Relaxed structures: In0.0625Ga0.9375As/In0.5Ga0.5P on AlP0.75Sb0.25(001)

Each layer is strained to the substrate's lattice, and an alloy is one quasirandom cell.

Bulk In0.0625Ga0.9375As, strained in its (001) plane (In0.0625Ga0.9375As), relaxed in r2SCAN+rVV10:
{"group": "P-4m2", "cell": {"a": 7.975, "c": 11.428}, "sites": [["As", "4j", 0, 0.2501, 0.3752], ["As", "4j", 0, 0.2612, 0.8675], ["As", "4k", 0.2498, 0.5, 0.1249], ["As", "4k", 0.2517, 0.5, 0.6229], ["Ga", "1b", 0.5, 0.5, 0], ["Ga", "1c", 0.5, 0.5, 0.5], ["Ga", "1d", 0, 0, 0.5], ["Ga", "2g", 0, 0.5, 0.4999], ["Ga", "2g", 0, 0.5, 0.9994], ["Ga", "8l", 0.2519, 0.2522, 0.2522], ["In", "1a", 0, 0, 0]]}

A superlattice of the two layers (24 As, 34 Ga, 14 In and 24 P atoms), relaxed in r2SCAN:
96
Lattice="7.9748 0 0 0 7.9748 0 0 0 34.1745" pbc="T T T"
Ga 7.955 4.005 0.72
Ga 4.008 7.955 0.743
In 7.958 7.952 0.709
Ga 4.005 4 0.77
As 1.982 4.011 2.151
As 5.992 3.991 2.19
As 2.077 7.956 2.219
As 5.901 7.973 2.258
Ga 2.004 2.01 3.58
Ga 5.972 2.009 3.622
Ga 2.004 5.968 3.618
Ga 5.971 5.967 3.628
As 0.01 1.994 5.011
As 3.978 2.006 5.026
As 0.003 5.983 5.025
As 3.985 5.97 5.041
Ga 0.004 0.003 6.439
Ga 3.985 0.004 6.439
Ga 0.004 3.985 6.439
Ga 3.985 3.985 6.437
As 2.007 3.988 7.846
As 5.969 3.986 7.841
As 1.994 0.001 7.862
As 5.983 0.003 7.857
Ga 2.009 2.005 9.265
Ga 5.968 2.005 9.265
Ga 2.009 5.971 9.266
Ga 5.968 5.971 9.265
As 0.002 2.078 10.637
As 0.003 5.898 10.642
As 3.987 1.983 10.707
As 3.987 5.993 10.712
Ga 0.004 3.985 12.139
Ga 3.986 3.985 12.109
In 0.006 0.004 12.164
Ga 3.986 0.004 12.158
As 5.962 3.985 13.538
As 2.016 3.978 13.553
As 2.091 0.011 13.682
As 5.888 0.005 13.666
Ga 5.947 2.033 15.016
Ga 2.033 5.944 15.01
Ga 5.945 5.945 15.002
Ga 2.035 2.032 15.053
As 7.958 2.079 16.39
As 7.973 5.903 16.351
As 4.013 2.011 16.505
As 3.992 5.959 16.465
Ga 4 4.004 17.911
Ga 7.953 4.011 17.868
Ga 4.008 7.953 17.892
In 7.954 7.96 17.919
P 1.982 3.992 19.156
P 5.983 4.07 19.237
P 2.112 0.004 19.27
P 5.863 7.88 19.352
In 2.037 2.037 20.748
In 5.945 2.026 20.745
In 2.027 5.946 20.745
Ga 5.94 5.937 20.706
P 7.853 5.978 22.079
P 0.003 1.987 22.213
P 4.103 5.869 22.202
P 3.993 2.106 22.336
Ga 4.031 4.029 23.686
In 7.937 4.025 23.676
In 4.025 7.937 23.679
In 7.928 7.928 23.678
P 2.101 4.097 25.043
P 5.876 3.992 25.161
P 1.989 7.863 25.155
P 5.978 0.005 25.274
In 2.026 2.026 26.511
Ga 5.942 2.031 26.531
Ga 2.031 5.944 26.502
Ga 5.949 5.953 26.515
P 0.001 5.872 27.767
P 7.865 2.107 27.881
P 3.992 5.983 27.874
P 4.092 1.983 27.988
Ga 4.016 4.021 29.222
Ga 7.931 4.03 29.237
In 7.939 7.939 29.23
Ga 4.029 7.931 29.267
P 2.002 3.994 30.47
P 5.954 4.1 30.599
P 2.09 7.974 30.592
P 5.891 7.855 30.721
In 2.039 2.039 32.06
In 5.941 2.029 32.064
In 2.029 5.94 32.068
Ga 5.935 5.935 32.1
P 7.879 5.875 33.447
P 0.003 2.098 33.529
P 4.072 5.958 33.581
P 3.989 2.006 33.662
